Relaxed structures from a DFT study of Ni on Si's site at the Frank partial of interstitial type in Si (Fd-3m)

They can include metastable forms and reference structures, such as a clean host or a free molecule. Learned potentials proposed many of the starting structures, and made any amorphous part.

The defect in the dipole's cell (NiSi623), relaxed in r2SCAN:
624
Lattice="20.0514 -20.3168 -0.0005 20.2121 20.3168 -0.0013 0 0 15.3992" pbc="T T T"
Si 25.359 -12.392 0.02
Si 18.651 -9.759 0.022
Si 14.119 -9.172 0.013
Si 20.9 -9.01 0.04
Si 14.135 -6.777 0.048
Si 30.081 3.908 0.012
Si 30.056 6.412 0.028
Si 25.573 6.773 0.044
Si 18.796 9.023 0.037
Si 25.585 9.167 0.006
Si 21.046 9.77 0.017
Si 14.329 12.409 0.017
Si 25.375 -10.048 0.055
Si 27.659 -9.517 0.096
Si 27.656 -7.134 0.107
Si 20.924 -6.66 0.077
Si 29.918 -6.549 0.114
Si 23.202 -5.972 0.092
Si 16.37 -5.9 0.069
Si 29.939 -4.151 0.143
Si 23.245 -3.598 0.129
Si 16.383 -3.519 0.117
Si 25.529 -2.89 0.146
Si 11.798 -2.815 0.122
Si 18.662 -2.738 0.124
Si 21.044 2.749 0.123
Si 27.911 2.77 0.112
Si 23.326 3.525 0.113
Si 16.453 3.605 0.136
Si 23.335 5.906 0.065
Si 16.495 5.982 0.096
Si 9.777 6.561 0.129
Si 18.775 6.671 0.075
Si 12.041 7.145 0.114
Si 12.036 9.528 0.095
Si 14.32 10.063 0.055
Si 25.508 -0.475 0.244
Si 18.714 -0.366 0.186
Si 20.992 0.377 0.182
Si 14.166 2.895 0.165
Si 9.757 4.164 0.175
Si 27.769 0.291 0.339
Si 14.174 0.473 0.277
Si 11.913 -0.297 0.427
Ni 31.103 1.515 1.255
Si 8.295 -1.343 1.474
Si 6.007 -1.14 1.601
Si 35.757 -1.874 1.745
Si 33.631 -1.012 1.66
Si 5.943 1.122 1.658
Si 33.273 1.283 1.691
Si 3.832 1.953 1.742
Si 37.782 1.982 1.734
Si 22.079 18.348 1.734
Si 19.722 -19.146 1.752
Si 17.565 -15.993 1.846
Si 6.385 -4.777 1.842
Si 8.501 -3.639 1.842
Si 22.124 16.006 1.836
Si 19.932 19.161 1.752
Si 24.118 -16.064 1.873
Si 19.759 -15.201 1.861
Si 26.443 -13.253 1.944
Si 13.111 -13.159 1.897
Si 19.76 -12.868 1.903
Si 15.291 -12.208 1.904
Si 21.995 -12.139 1.922
Si 15.286 -9.858 1.936
Si 10.814 -9.583 1.899
Si 10.858 -7.201 1.892
Si 33.31 -4.716 1.893
Si 35.591 -4.192 1.869
Si 6.362 4.737 1.899
Si 33.387 4.848 1.877
Si 28.86 7.171 1.895
Si 22.196 9.028 1.945
Si 28.902 9.563 1.891
Si 24.426 9.881 1.925
Si 17.699 12.162 1.916
Si 24.431 12.24 1.888
Si 19.935 12.887 1.896
Si 26.616 13.212 1.869
Si 13.245 13.272 1.942
Si 19.927 15.219 1.853
Si 28.74 -10.439 2.025
Si 22.019 -9.801 1.961
Si 24.297 -9.17 1.982
Si 17.512 -9.008 1.952
Si 30.996 -7.487 2.026
Si 24.324 -6.802 2.013
Si 17.525 -6.649 1.99
Si 26.609 -6.173 2.033
Si 12.979 -6.034 1.975
Si 19.787 -5.877 2.005
Si 12.967 -3.596 2.037
Si 19.818 -3.514 2.044
Si 15.228 -2.736 2.049
Si 24.487 2.741 2.042
Si 19.888 3.529 2.043
Si 26.756 3.589 2.026
Si 31.394 3.583 1.997
Si 19.918 5.893 2.003
Si 26.732 6.025 1.969
Si 13.107 6.209 2.043
Si 22.182 6.666 1.985
Si 15.388 6.83 2.017
Si 8.694 7.498 2.038
Si 15.408 9.194 1.981
Si 17.682 9.824 1.958
Si 10.954 10.449 2.023
Si 26.663 -3.752 2.059
Si 28.953 -3.081 2.091
Si 22.107 -2.786 2.057
Si 22.137 -0.41 2.114
Si 17.573 0.422 2.119
Si 17.598 2.799 2.063
Si 10.792 3.156 2.135
Si 13.07 3.801 2.08
Si 15.305 -0.34 2.175
Si 24.408 0.345 2.157
Si 28.929 -0.586 2.294
Si 10.873 0.717 2.427
Si 30.999 0.307 3.15
Si 8.82 -0.071 3.337
Si 5.03 -1.933 3.548
Si 34.588 1.954 3.516
Si 32.482 -1.539 3.595
Si 2.874 -1.162 3.649
Si 36.753 1.182 3.632
Si 7.144 1.592 3.579
Si 20.742 -18.343 3.681
Si 36.825 -1.129 3.655
Si 2.829 1.152 3.665
Si 18.911 18.361 3.675
Si 20.833 -16.001 3.781
Si 23.05 -15.264 3.8
Si 16.499 -15.216 3.788
Si 16.447 -12.896 3.824
Si 23.081 -12.949 3.844
Si 18.657 -12.091 3.835
Si 11.959 -10.222 3.832
Si 9.707 -6.547 3.807
Si 5.179 -4.223 3.757
Si 9.725 -4.155 3.79
Si 32.233 -3.84 3.813
Si 7.444 3.878 3.821
Si 30.017 4.17 3.819
Si 34.553 4.242 3.793
Si 30.004 6.561 3.821
Si 32.132 7.733 3.818
Si 27.75 10.228 3.817
Si 21.048 12.111 3.824
Si 27.789 12.597 3.796
Si 23.262 12.916 3.809
Si 16.607 12.977 3.832
Si 23.222 15.238 3.766
Si 16.627 15.296 3.784
Si 18.849 16.018 3.772
Si 25.36 -12.391 3.869
Si 25.376 -10.046 3.904
Si 18.659 -9.751 3.873
Si 27.659 -9.514 3.945
Si 14.122 -9.158 3.863
Si 20.907 -9.003 3.89
Si 14.136 -6.768 3.898
Si 20.931 -6.652 3.925
Si 23.211 -5.963 3.941
Si 16.372 -5.895 3.919
Si 23.335 5.907 3.912
Si 16.495 5.981 3.945
Si 18.775 6.671 3.924
Si 25.572 6.776 3.888
Si 18.797 9.023 3.885
Si 25.585 9.169 3.852
Si 12.036 9.528 3.944
Si 21.047 9.77 3.866
Si 14.32 10.062 3.903
Si 14.331 12.407 3.863
Si 27.656 -7.13 3.956
Si 29.915 -6.541 3.96
Si 29.928 -4.139 3.994
Si 23.258 -3.588 3.975
Si 16.384 -3.516 3.967
Si 25.549 -2.88 3.995
Si 11.797 -2.815 3.972
Si 18.663 -2.736 3.973
Si 18.715 -0.365 4.035
Si 20.993 0.377 4.03
Si 21.044 2.75 3.97
Si 27.936 2.831 3.963
Si 14.166 2.895 4.014
Si 23.326 3.527 3.957
Si 16.453 3.605 3.985
Si 9.757 4.163 4.025
Si 9.777 6.561 3.978
Si 12.041 7.145 3.964
Si 25.576 -0.463 4.09
Si 14.173 0.473 4.127
Si 27.857 0.317 4.209
Si 11.911 -0.296 4.277
Si 8.294 -1.342 5.325
Si 31.446 1.412 5.274
Si 6.006 -1.142 5.452
Si 33.728 -1.082 5.507
Si 5.941 1.12 5.509
Si 33.719 1.182 5.478
Si 19.718 -19.145 5.596
Si 35.832 -1.934 5.582
Si 3.831 1.953 5.592
Si 37.778 1.985 5.574
Si 22.076 18.348 5.582
Si 19.927 19.16 5.598
Si 24.118 -16.064 5.722
Si 17.576 -15.992 5.706
Si 19.768 -15.202 5.716
Si 13.096 -13.188 5.737
Si 10.856 -7.192 5.745
Si 6.385 -4.777 5.691
Si 33.326 -4.715 5.735
Si 35.621 -4.234 5.716
Si 8.501 -3.639 5.692
Si 31.224 3.681 5.733
Si 6.362 4.737 5.749
Si 33.333 4.809 5.711
Si 28.894 9.587 5.748
Si 24.431 12.239 5.737
Si 19.937 12.885 5.745
Si 26.617 13.211 5.718
Si 19.929 15.217 5.701
Si 22.125 16.006 5.685
Si 26.443 -13.253 5.793
Si 19.762 -12.87 5.756
Si 15.277 -12.218 5.751
Si 21.995 -12.143 5.773
Si 15.281 -9.864 5.784
Si 22.016 -9.807 5.812
Si 10.811 -9.57 5.754
Si 24.29 -9.179 5.832
Si 17.509 -9.011 5.801
Si 17.524 -6.65 5.839
Si 12.978 -6.03 5.826
Si 26.727 6.043 5.821
Si 22.183 6.667 5.833
Si 28.848 7.207 5.753
Si 22.197 9.029 5.794
Si 15.409 9.194 5.829
Si 17.683 9.826 5.805
Si 24.427 9.881 5.774
Si 17.7 12.164 5.761
Si 13.248 13.273 5.784
Si 28.741 -10.437 5.873
Si 30.997 -7.481 5.872
Si 24.311 -6.816 5.864
Si 26.591 -6.198 5.885
Si 19.788 -5.877 5.854
Si 26.629 -3.79 5.916
Si 12.966 -3.593 5.888
Si 19.82 -3.513 5.892
Si 22.111 -2.784 5.904
Si 15.228 -2.735 5.899
Si 24.486 2.748 5.886
Si 17.599 2.799 5.912
Si 19.889 3.53 5.891
Si 26.748 3.609 5.873
Si 13.07 3.8 5.93
Si 19.919 5.894 5.852
Si 13.108 6.209 5.892
Si 15.388 6.829 5.867
Si 8.695 7.499 5.887
Si 10.954 10.452 5.87
Si 28.904 -3.144 5.96
Si 22.149 -0.407 5.952
Si 15.305 -0.339 6.024
Si 17.573 0.423 5.967
Si 24.426 0.351 5.99
Si 10.791 3.155 5.985
Si 28.832 -0.704 6.225
Si 10.869 0.716 6.278
Si 30.881 0.091 7.102
Si 8.815 -0.071 7.19
Si 5.029 -1.937 7.399
Si 32.539 -1.575 7.426
Si 7.135 1.591 7.433
Si 34.672 1.957 7.433
Si 20.737 -18.345 7.532
Si 2.873 -1.164 7.498
Si 36.834 -1.137 7.51
Si 2.826 1.151 7.515
Si 36.816 1.176 7.511
Si 18.919 18.356 7.53
Si 20.837 -16.004 7.635
Si 16.479 -15.218 7.631
Si 5.183 -4.229 7.61
Si 9.724 -4.152 7.643
Si 34.524 4.245 7.628
Si 23.223 15.236 7.616
Si 16.639 15.278 7.643
Si 18.856 16.013 7.623
Si 23.052 -15.266 7.653
Si 23.081 -12.951 7.695
Si 16.44 -12.898 7.671
Si 25.36 -12.393 7.72
Si 18.651 -12.094 7.684
Si 11.959 -10.229 7.679
Si 18.654 -9.754 7.723
Si 14.119 -9.161 7.711
Si 20.902 -9.007 7.739
Si 14.136 -6.77 7.747
Si 9.706 -6.543 7.661
Si 32.246 -3.863 7.657
Si 7.442 3.876 7.671
Si 29.969 4.172 7.658
Si 29.994 6.559 7.671
Si 25.568 6.783 7.743
Si 32.127 7.725 7.661
Si 18.798 9.024 7.734
Si 25.582 9.175 7.705
Si 21.049 9.769 7.717
Si 27.743 10.241 7.676
Si 21.05 12.11 7.675
Si 14.332 12.406 7.71
Si 27.785 12.606 7.652
Si 23.265 12.914 7.66
Si 16.612 12.964 7.686
Si 25.375 -10.049 7.755
Si 27.659 -9.519 7.795
Si 27.655 -7.136 7.807
Si 20.925 -6.656 7.776
Si 29.918 -6.553 7.814
Si 23.204 -5.969 7.792
Si 16.371 -5.896 7.768
Si 23.247 -3.593 7.828
Si 16.384 -3.516 7.816
Si 25.532 -2.886 7.85
Si 11.797 -2.814 7.823
Si 18.664 -2.736 7.821
Si 21.044 2.751 7.818
Si 27.903 2.823 7.811
Si 23.325 3.528 7.806
Si 16.454 3.605 7.834
Si 23.333 5.909 7.763
Si 16.497 5.982 7.795
Si 9.776 6.56 7.828
Si 18.777 6.672 7.774
Si 12.04 7.144 7.813
Si 12.036 9.528 7.792
Si 14.32 10.061 7.751
Si 29.935 -4.156 7.851
Si 18.719 -0.364 7.881
Si 20.999 0.378 7.872
Si 14.166 2.895 7.864
Si 9.755 4.162 7.875
Si 25.529 -0.464 7.954
Si 14.172 0.473 7.976
Si 11.91 -0.296 8.126
Si 27.789 0.303 8.079
Si 31.389 1.355 9.113
Si 8.289 -1.344 9.177
Si 6 -1.142 9.303
Si 33.67 1.154 9.313
Si 35.839 -1.941 9.438
Si 33.731 -1.108 9.365
Si 5.928 1.12 9.363
Si 22.079 18.347 9.434
Si 19.738 -19.147 9.464
Si 17.566 -15.992 9.549
Si 6.385 -4.783 9.55
Si 8.499 -3.64 9.546
Si 3.813 1.95 9.451
Si 37.807 1.983 9.452
Si 31.198 3.64 9.547
Si 22.128 16.004 9.536
Si 19.931 19.158 9.453
Si 24.117 -16.068 9.575
Si 19.76 -15.203 9.563
Si 26.441 -13.255 9.644
Si 13.085 -13.205 9.581
Si 19.758 -12.872 9.605
Si 15.267 -12.228 9.598
Si 21.991 -12.145 9.622
Si 15.275 -9.872 9.633
Si 10.811 -9.576 9.603
Si 10.856 -7.197 9.595
Si 33.327 -4.728 9.585
Si 35.621 -4.241 9.565
Si 6.361 4.735 9.599
Si 33.309 4.787 9.554
Si 28.843 7.206 9.606
Si 22.198 9.029 9.647
Si 28.892 9.583 9.602
Si 24.429 9.881 9.631
Si 17.703 12.157 9.615
Si 24.432 12.239 9.592
Si 19.938 12.884 9.596
Si 26.62 13.203 9.581
Si 13.249 13.262 9.635
Si 19.933 15.215 9.553
Si 28.74 -10.441 9.724
Si 22.012 -9.81 9.661
Si 24.286 -9.184 9.682
Si 17.504 -9.017 9.651
Si 30.999 -7.492 9.725
Si 24.307 -6.821 9.714
Si 17.52 -6.655 9.689
Si 26.586 -6.205 9.735
Si 12.977 -6.032 9.676
Si 19.782 -5.881 9.704
Si 12.967 -3.595 9.737
Si 19.813 -3.518 9.742
Si 15.228 -2.736 9.748
Si 24.473 2.745 9.74
Si 19.889 3.531 9.742
Si 26.734 3.601 9.728
Si 19.92 5.896 9.704
Si 26.724 6.039 9.671
Si 13.108 6.209 9.742
Si 22.185 6.667 9.687
Si 15.388 6.829 9.716
Si 8.693 7.495 9.738
Si 15.409 9.193 9.678
Si 17.684 9.821 9.657
Si 10.954 10.445 9.721
Si 26.621 -3.799 9.764
Si 28.897 -3.157 9.808
Si 22.101 -2.788 9.755
Si 22.127 -0.411 9.808
Si 17.574 0.423 9.814
Si 17.599 2.8 9.762
Si 10.792 3.155 9.835
Si 13.071 3.801 9.779
Si 15.305 -0.34 9.872
Si 24.393 0.348 9.852
Si 28.811 -0.721 10.073
Si 10.872 0.716 10.127
Si 8.818 -0.07 11.036
Si 30.86 0.069 10.963
Si 5.023 -1.932 11.251
Si 32.529 -1.586 11.281
Si 7.141 1.593 11.276
Si 34.625 1.94 11.275
Si 20.718 -18.347 11.412
Si 2.865 -1.162 11.355
Si 36.833 -1.14 11.366
Si 2.811 1.151 11.383
Si 36.78 1.173 11.359
Si 18.919 18.357 11.384
Si 20.829 -16.005 11.484
Si 23.047 -15.268 11.501
Si 16.467 -15.226 11.477
Si 23.078 -12.954 11.544
Si 16.432 -12.906 11.518
Si 18.645 -12.1 11.533
Si 11.958 -10.238 11.527
Si 9.708 -6.551 11.513
Si 5.177 -4.222 11.461
Si 9.726 -4.158 11.493
Si 32.243 -3.873 11.506
Si 7.444 3.877 11.521
Si 29.971 4.146 11.494
Si 34.512 4.231 11.468
Si 29.999 6.535 11.514
Si 32.125 7.715 11.508
Si 27.76 10.209 11.547
Si 21.047 12.112 11.527
Si 27.794 12.584 11.515
Si 23.261 12.916 11.512
Si 16.612 12.962 11.537
Si 23.219 15.239 11.47
Si 16.64 15.276 11.493
Si 18.855 16.014 11.473
Si 25.357 -12.396 11.57
Si 25.372 -10.052 11.604
Si 18.65 -9.759 11.572
Si 27.656 -9.523 11.645
Si 14.117 -9.166 11.561
Si 20.898 -9.011 11.589
Si 14.134 -6.774 11.597
Si 20.921 -6.661 11.625
Si 23.199 -5.974 11.642
Si 16.369 -5.899 11.618
Si 23.338 5.907 11.618
Si 16.496 5.982 11.645
Si 18.775 6.672 11.626
Si 25.577 6.775 11.601
Si 18.796 9.025 11.588
Si 25.588 9.166 11.56
Si 12.037 9.526 11.644
Si 21.047 9.77 11.568
Si 14.321 10.058 11.601
Si 14.334 12.401 11.561
Si 27.651 -7.141 11.657
Si 29.916 -6.56 11.662
Si 29.931 -4.166 11.698
Si 23.241 -3.598 11.677
Si 16.382 -3.519 11.666
Si 25.525 -2.895 11.698
Si 11.798 -2.816 11.673
Si 18.661 -2.738 11.672
Si 18.71 -0.366 11.732
Si 20.985 0.377 11.726
Si 21.041 2.75 11.671
Si 27.899 2.807 11.657
Si 14.167 2.895 11.714
Si 23.323 3.527 11.662
Si 16.454 3.605 11.685
Si 9.757 4.162 11.725
Si 9.776 6.56 11.678
Si 12.04 7.144 11.663
Si 25.514 -0.473 11.801
Si 14.175 0.473 11.826
Si 27.772 0.285 11.928
Si 11.913 -0.297 11.976
Si 8.294 -1.342 13.024
Si 31.336 1.288 12.98
Si 6.006 -1.14 13.151
Si 33.72 -1.109 13.221
Si 5.945 1.121 13.209
Si 33.625 1.152 13.173
Si 19.676 -19.145 13.333
Si 35.83 -1.938 13.289
Si 3.835 1.953 13.295
Si 37.721 1.978 13.331
Si 22.068 18.351 13.29
Si 19.917 19.161 13.313
Si 24.117 -16.064 13.423
Si 17.556 -15.997 13.396
Si 19.753 -15.208 13.411
Si 13.084 -13.217 13.428
Si 15.264 -12.234 13.447
Si 10.858 -7.207 13.447
Si 6.384 -4.776 13.393
Si 33.329 -4.732 13.432
Si 35.62 -4.239 13.412
Si 8.501 -3.639 13.393
Si 31.21 3.584 13.37
Si 6.362 4.737 13.449
Si 33.305 4.773 13.4
Si 24.43 12.239 13.44
Si 19.934 12.887 13.448
Si 26.615 13.213 13.423
Si 19.925 15.219 13.407
Si 22.12 16.008 13.389
Si 26.442 -13.253 13.494
Si 19.752 -12.876 13.453
Si 21.986 -12.149 13.472
Si 15.275 -9.876 13.482
Si 22.009 -9.814 13.51
Si 10.814 -9.592 13.456
Si 24.283 -9.188 13.531
Si 17.503 -9.019 13.5
Si 17.52 -6.657 13.539
Si 12.978 -6.037 13.526
Si 26.737 6.02 13.529
Si 22.183 6.666 13.536
Si 28.892 7.119 13.496
Si 22.196 9.028 13.496
Si 15.407 9.195 13.531
Si 28.916 9.528 13.477
Si 17.682 9.827 13.51
Si 24.426 9.88 13.478
Si 17.697 12.166 13.472
Si 13.25 13.26 13.484
Si 28.74 -10.439 13.574
Si 30.999 -7.489 13.576
Si 24.302 -6.827 13.563
Si 26.58 -6.212 13.584
Si 19.782 -5.882 13.554
Si 26.613 -3.81 13.612
Si 12.967 -3.598 13.587
Si 19.814 -3.519 13.593
Si 28.884 -3.169 13.647
Si 22.102 -2.789 13.606
Si 15.227 -2.737 13.599
Si 24.479 2.739 13.593
Si 17.598 2.799 13.613
Si 19.888 3.529 13.593
Si 26.747 3.588 13.582
Si 13.071 3.801 13.629
Si 19.918 5.893 13.553
Si 13.108 6.209 13.592
Si 15.388 6.83 13.567
Si 8.694 7.497 13.588
Si 10.954 10.447 13.572
Si 22.122 -0.412 13.656
Si 15.305 -0.341 13.724
Si 24.386 0.344 13.699
Si 17.573 0.422 13.668
Si 10.792 3.155 13.685
Si 28.821 -0.744 13.891
Si 10.874 0.716 13.976
Si 8.821 -0.071 14.886
Si 30.803 0.042 14.883
Si 5.03 -1.932 15.098
Si 32.494 -1.586 15.117
Si 7.147 1.593 15.128
Si 20.741 -18.344 15.236
Si 2.874 -1.161 15.2
Si 36.806 -1.134 15.225
Si 2.829 1.152 15.216
Si 34.473 1.936 15.191
Si 18.898 18.364 15.242
Si 20.831 -16.002 15.331
Si 16.469 -15.229 15.326
Si 5.178 -4.222 15.308
Si 9.725 -4.155 15.34
Si 32.252 -3.872 15.349
Si 36.67 1.176 15.253
Si 34.51 4.237 15.318
Si 27.788 12.597 15.349
Si 23.221 15.239 15.317
Si 18.844 16.02 15.327
Si 23.048 -15.264 15.35
Si 16.431 -12.906 15.368
Si 23.08 -12.95 15.393
Si 18.645 -12.1 15.382
Si 11.959 -10.252 15.38
Si 9.707 -6.548 15.358
Si 7.445 3.878 15.37
Si 32.134 7.69 15.367
Si 27.748 10.228 15.374
Si 21.047 12.112 15.376
Si 23.261 12.916 15.359
Si 16.605 12.978 15.395
Si 16.623 15.298 15.356
